Relaxed structures: Pm-3m Ba3SnO(100) on Pnma Sb2Se3(100)

5 cells of Ba3SnO(100) on 3 of Sb2Se3(100), with [02-1] along [001]; the film is strained by −1.5% and −4.3% in the plane and +2.4% along its normal. The learned potential PET-MAD placed the film on the substrate, for up to three pairs of terminations. DFT then relaxed up to 6 Å on each side of the interface, with the rest of the substrate held and the rest of the film rigid, and the same atoms of each slab alone.

The interface (45 Ba, 15 O, 48 Sb, 72 Se and 15 Sn atoms), relaxed in r2SCAN+rVV10:
195
Lattice="0 11.6356 0 -11.9745 0 0 0 0 53.76" pbc="T T F"
Se -10.981 2.22 6.952
Se -6.989 2.22 6.952
Se -2.998 2.22 6.952
Sb -8.989 0.526 7.824
Sb -4.997 0.526 7.824
Sb -1.006 0.526 7.824
Se -8.986 5.281 7.77
Se -4.995 5.281 7.77
Se -1.004 5.281 7.77
Se -10.977 10.084 8.948
Se -6.986 10.084 8.948
Se -2.994 10.084 8.948
Sb -10.982 4.043 9.014
Sb -6.991 4.043 9.014
Sb -2.999 4.043 9.014
Sb -8.986 7.879 9.931
Sb -4.995 7.879 9.931
Sb -1.004 7.879 9.931
Se -8.983 1.492 10.203
Se -4.991 1.492 10.203
Se -1 1.492 10.203
Se -10.981 6.416 11.034
Se -6.989 6.416 11.034
Se -2.998 6.416 11.034
Sb -10.982 11.212 11.277
Sb -6.99 11.212 11.277
Sb -2.999 11.212 11.277
Se -8.981 9.385 12.102
Se -4.989 9.385 12.102
Se -0.998 9.385 12.102
Se -10.977 3.567 13.056
Se -6.985 3.567 13.056
Se -2.994 3.567 13.056
Sb -8.981 5.378 13.836
Sb -4.989 5.378 13.836
Sb -0.998 5.378 13.836
Se -8.981 0.633 14.048
Se -4.989 0.633 14.048
Se -0.998 0.633 14.048
Se -10.977 7.304 14.937
Se -6.985 7.304 14.937
Se -2.994 7.304 14.937
Sb -10.977 1.996 15.218
Sb -6.985 1.996 15.218
Sb -2.994 1.996 15.218
Sb -8.981 9.64 15.937
Sb -4.989 9.64 15.937
Sb -0.998 9.64 15.937
Se -8.981 4.331 16.218
Se -4.989 4.331 16.218
Se -0.998 4.331 16.218
Se -10.977 11.002 17.107
Se -6.985 11.002 17.107
Se -2.994 11.002 17.107
Sb -10.977 6.258 17.319
Sb -6.985 6.258 17.319
Sb -2.994 6.258 17.319
Se -8.981 8.068 18.098
Se -4.989 8.068 18.098
Se -0.998 8.068 18.098
Se -10.977 2.251 19.053
Se -6.985 2.251 19.053
Se -2.994 2.251 19.053
Sb -8.981 0.44 19.832
Sb -4.989 0.44 19.832
Sb -0.998 0.44 19.832
Se -8.981 5.184 20.044
Se -4.989 5.184 20.044
Se -0.998 5.184 20.044
Se -10.977 10.149 20.934
Se -6.985 10.149 20.934
Se -2.994 10.149 20.934
Sb -10.977 3.822 21.214
Sb -6.985 3.822 21.214
Sb -2.994 3.822 21.214
Sb -8.981 7.814 21.934
Sb -4.989 7.814 21.934
Sb -0.998 7.814 21.934
Se -8.981 1.487 22.214
Se -4.989 1.487 22.214
Se -0.998 1.487 22.214
Se -10.977 6.451 23.104
Se -6.985 6.451 23.104
Se -2.994 6.451 23.104
Sb -10.977 11.196 23.316
Sb -6.985 11.196 23.316
Sb -2.994 11.196 23.316
Se -8.981 9.385 24.095
Se -4.989 9.385 24.095
Se -0.998 9.385 24.095
Se -2.729 3.435 24.943
Se -10.8 3.661 25.005
Se -6.582 3.58 25.103
Sb -4.639 5.095 25.659
Sb -0.411 5.615 25.914
Sb -8.712 5.964 25.904
Se -8.639 0.671 26.015
Se -0.805 0.453 26.144
Se -4.598 0.247 26.371
Se -6.766 7.577 26.828
Sb -10.704 1.981 26.985
Se -10.669 7.288 26.973
Sb -2.709 2.01 27.12
Sb -6.58 1.698 27.384
Se -2.362 7.794 27.446
Sb -8.406 9.381 27.837
Se -8.603 4.062 27.984
Se -0.626 4.354 28.282
Se -4.525 4.457 28.293
Sb -1.542 10.056 28.901
Se -11.04 10.655 29.041
Sb -6.317 10.941 29.119
Sb -2.535 5.921 29.194
Sb -7.001 6.086 29.47
Se -8.722 8.017 30.074
Sb -9.074 4.287 30.534
Ba -11.482 1.748 30.574
Se -2.63 1.635 30.708
Se -8.085 0.082 30.945
Se -1.23 8.755 31.137
Se -5.152 6.7 31.338
Ba -5.304 0.915 32.332
Ba -10.351 9.894 32.312
Ba -11.352 6.336 32.369
Ba -3.494 4.129 32.503
Ba -6.744 9.156 32.596
O -11.216 0.636 32.919
Ba -1.853 11.383 33.109
O -1.686 5.639 33.217
Ba -8.808 1.994 33.305
O -6.379 3.045 33.327
Ba -7.433 5.498 33.288
O -8.985 7.737 33.275
O -4.322 10.289 33.298
Ba -3.104 7.828 33.434
Ba -11.329 0.838 35.55
Ba -1.441 5.274 35.652
Ba -9.106 7.915 35.683
Ba -6.168 3.08 35.77
Ba -4.393 10.283 35.766
Sn -2.837 1.931 36.023
Sn -9.933 4.298 35.969
Sn -0.623 9 35.964
Sn -7.797 11.345 35.981
Sn -5.326 6.664 36.051
O -11.293 0.828 38.627
Ba -5.306 0.828 38.626
Ba -8.897 1.989 38.627
O -6.503 3.155 38.627
Ba -0.516 3.155 38.626
Ba -4.107 4.316 38.627
Ba -7.7 5.482 38.626
O -1.714 5.482 38.627
Ba -11.292 6.644 38.627
O -8.898 7.809 38.627
Ba -2.911 7.809 38.626
Ba -6.502 8.971 38.627
Ba -10.095 10.136 38.626
O -4.108 10.136 38.627
Ba -1.712 11.298 38.627
Ba -11.293 0.828 41.411
Sn -2.907 1.992 41.412
Ba -6.503 3.155 41.411
Sn -10.092 4.319 41.412
Ba -1.713 5.482 41.411
Sn -5.302 6.646 41.412
Ba -8.898 7.809 41.411
Sn -0.512 8.973 41.412
Ba -4.108 10.136 41.411
Sn -7.697 11.3 41.412
Ba -5.307 0.831 44.203
Ba -8.9 1.991 44.2
Ba -0.517 3.158 44.203
Ba -4.11 4.319 44.2
Ba -7.702 5.485 44.203
Ba -11.295 6.646 44.2
Ba -2.912 7.812 44.203
Ba -6.505 8.973 44.2
Ba -10.097 10.14 44.203
Ba -1.715 11.3 44.2
O -11.3 0.828 44.331
O -6.51 3.155 44.331
O -1.72 5.482 44.331
O -8.905 7.81 44.331
O -4.115 10.137 44.331
Sn -2.913 1.991 46.74
Sn -10.098 4.318 46.74
Sn -5.308 6.645 46.74
Sn -0.518 8.972 46.74
Sn -7.703 11.299 46.74
Ba -11.302 0.827 47.222
Ba -6.512 3.154 47.222
Ba -1.722 5.481 47.222
Ba -8.907 7.809 47.222
Ba -4.117 10.136 47.222

The strained slab of Pm-3m Ba3SnO(100) alone (45 Ba, 15 O and 15 Sn atoms), relaxed in r2SCAN+rVV10:
75
Lattice="0 11.6356 0 -11.9745 0 0 0 0 28" pbc="T T F"
Ba -5.316 0.599 6.802
Ba -0.525 2.926 6.799
Ba -7.71 5.253 6.8
Ba -2.92 7.58 6.801
Ba -10.105 9.908 6.801
Ba -8.908 1.763 7.033
Ba -4.117 4.09 7.034
Ba -11.301 6.418 7.033
Ba -6.512 8.744 7.031
Ba -1.724 11.072 7.034
O -11.302 0.601 7.162
O -6.512 2.928 7.162
O -1.722 5.255 7.163
O -8.906 7.582 7.162
O -4.117 9.908 7.163
Sn -2.918 1.764 9.643
Sn -10.102 4.092 9.643
Sn -5.312 6.418 9.643
Sn -0.522 8.746 9.642
Sn -7.708 11.073 9.642
Ba -11.301 0.601 9.754
Ba -6.511 2.928 9.754
Ba -1.721 5.255 9.754
Ba -8.905 7.583 9.754
Ba -4.117 9.909 9.754
O -11.3 0.605 12.528
Ba -5.312 0.605 12.527
Ba -8.904 1.766 12.527
O -6.51 2.932 12.528
Ba -0.522 2.932 12.527
Ba -4.114 4.093 12.527
Ba -7.707 5.259 12.527
O -1.72 5.259 12.528
Ba -11.299 6.42 12.527
O -8.905 7.586 12.528
Ba -2.917 7.586 12.527
Ba -6.509 8.747 12.527
Ba -10.102 9.913 12.527
O -4.115 9.913 12.528
Ba -1.719 11.075 12.527
Ba -11.3 0.605 15.311
Sn -2.914 1.768 15.312
Ba -6.51 2.932 15.311
Sn -10.098 4.096 15.312
Ba -1.72 5.259 15.311
Sn -5.309 6.423 15.312
Ba -8.905 7.586 15.311
Sn -0.519 8.75 15.312
Ba -4.115 9.913 15.311
Sn -7.703 11.077 15.312
Ba -5.314 0.608 18.104
Ba -8.906 1.768 18.1
Ba -0.524 2.935 18.104
Ba -4.117 4.095 18.1
Ba -7.708 5.262 18.104
Ba -11.301 6.422 18.1
Ba -2.919 7.589 18.104
Ba -6.511 8.749 18.1
Ba -10.103 9.916 18.104
Ba -1.722 11.077 18.1
O -11.306 0.605 18.231
O -6.516 2.932 18.231
O -1.727 5.259 18.231
O -8.911 7.586 18.231
O -4.122 9.913 18.231
Sn -2.92 1.768 20.64
Sn -10.105 4.095 20.64
Sn -5.315 6.422 20.64
Sn -0.525 8.749 20.64
Sn -7.71 11.076 20.64
Ba -11.309 0.604 21.123
Ba -6.519 2.931 21.123
Ba -1.729 5.258 21.123
Ba -8.914 7.585 21.123
Ba -4.124 9.912 21.123

The strained slab of Pm-3m Ba3SnO(100) alone (45 Ba, 15 O and 15 Sn atoms), relaxed in r2SCAN+rVV10:
75
Lattice="0 11.6356 0 -11.9745 0 0 0 0 28" pbc="T T F"
Ba -7.982 2.11 6.929
Ba -3.192 4.438 6.925
Ba -10.378 6.764 6.925
Ba -5.587 9.091 6.924
Ba -0.798 11.418 6.912
Sn -4.389 0.946 7.471
Sn -11.575 3.272 7.471
Sn -6.785 5.601 7.473
Sn -1.994 7.929 7.47
Sn -9.181 10.255 7.471
Ba -10.377 0.946 9.93
O -7.982 2.11 9.933
Ba -1.994 2.109 9.899
Ba -5.586 3.273 9.929
Ba -9.179 4.437 9.901
O -3.192 4.437 9.937
Ba -0.797 5.601 9.93
O -10.377 6.764 9.937
Ba -4.389 6.765 9.9
Ba -7.982 7.928 9.929
Ba -11.575 9.092 9.899
O -5.587 9.092 9.937
Ba -3.191 10.255 9.929
Ba -6.784 11.418 9.901
O -0.797 11.419 9.95
Sn -4.385 0.948 12.722
Ba -7.981 2.111 12.721
Sn -11.569 3.275 12.722
Ba -3.191 4.438 12.721
Sn -6.78 5.602 12.722
Ba -10.376 6.765 12.721
Sn -1.99 7.929 12.722
Ba -5.586 9.092 12.721
Sn -9.175 10.256 12.722
Ba -0.796 11.419 12.721
Ba -10.375 0.945 15.505
O -7.981 2.111 15.506
Ba -1.994 2.111 15.504
Ba -5.585 3.272 15.505
Ba -9.178 4.438 15.504
O -3.191 4.438 15.506
Ba -0.795 5.599 15.505
O -10.376 6.765 15.506
Ba -4.388 6.765 15.504
Ba -7.98 7.926 15.505
Ba -11.573 9.092 15.504
O -5.586 9.092 15.506
Ba -3.19 10.254 15.505
Ba -6.783 11.419 15.504
O -0.796 11.419 15.506
Ba -7.979 2.106 18.291
Ba -3.19 4.433 18.291
Ba -10.374 6.76 18.291
Ba -5.585 9.087 18.291
Ba -0.795 11.414 18.291
Sn -4.385 0.943 18.45
Sn -11.569 3.27 18.45
Sn -6.78 5.597 18.45
Sn -1.99 7.924 18.45
Sn -9.175 10.251 18.45
O -7.986 2.098 20.862
O -3.197 4.425 20.862
O -10.381 6.752 20.862
O -5.592 9.079 20.862
O -0.802 11.406 20.862
Ba -10.376 0.941 21.023
Ba -5.586 3.268 21.023
Ba -0.796 5.595 21.023
Ba -7.981 7.922 21.023
Ba -3.191 10.249 21.023
Ba -1.998 2.105 21.161
Ba -9.182 4.432 21.161
Ba -4.392 6.759 21.161
Ba -11.577 9.086 21.161
Ba -6.787 11.413 21.161
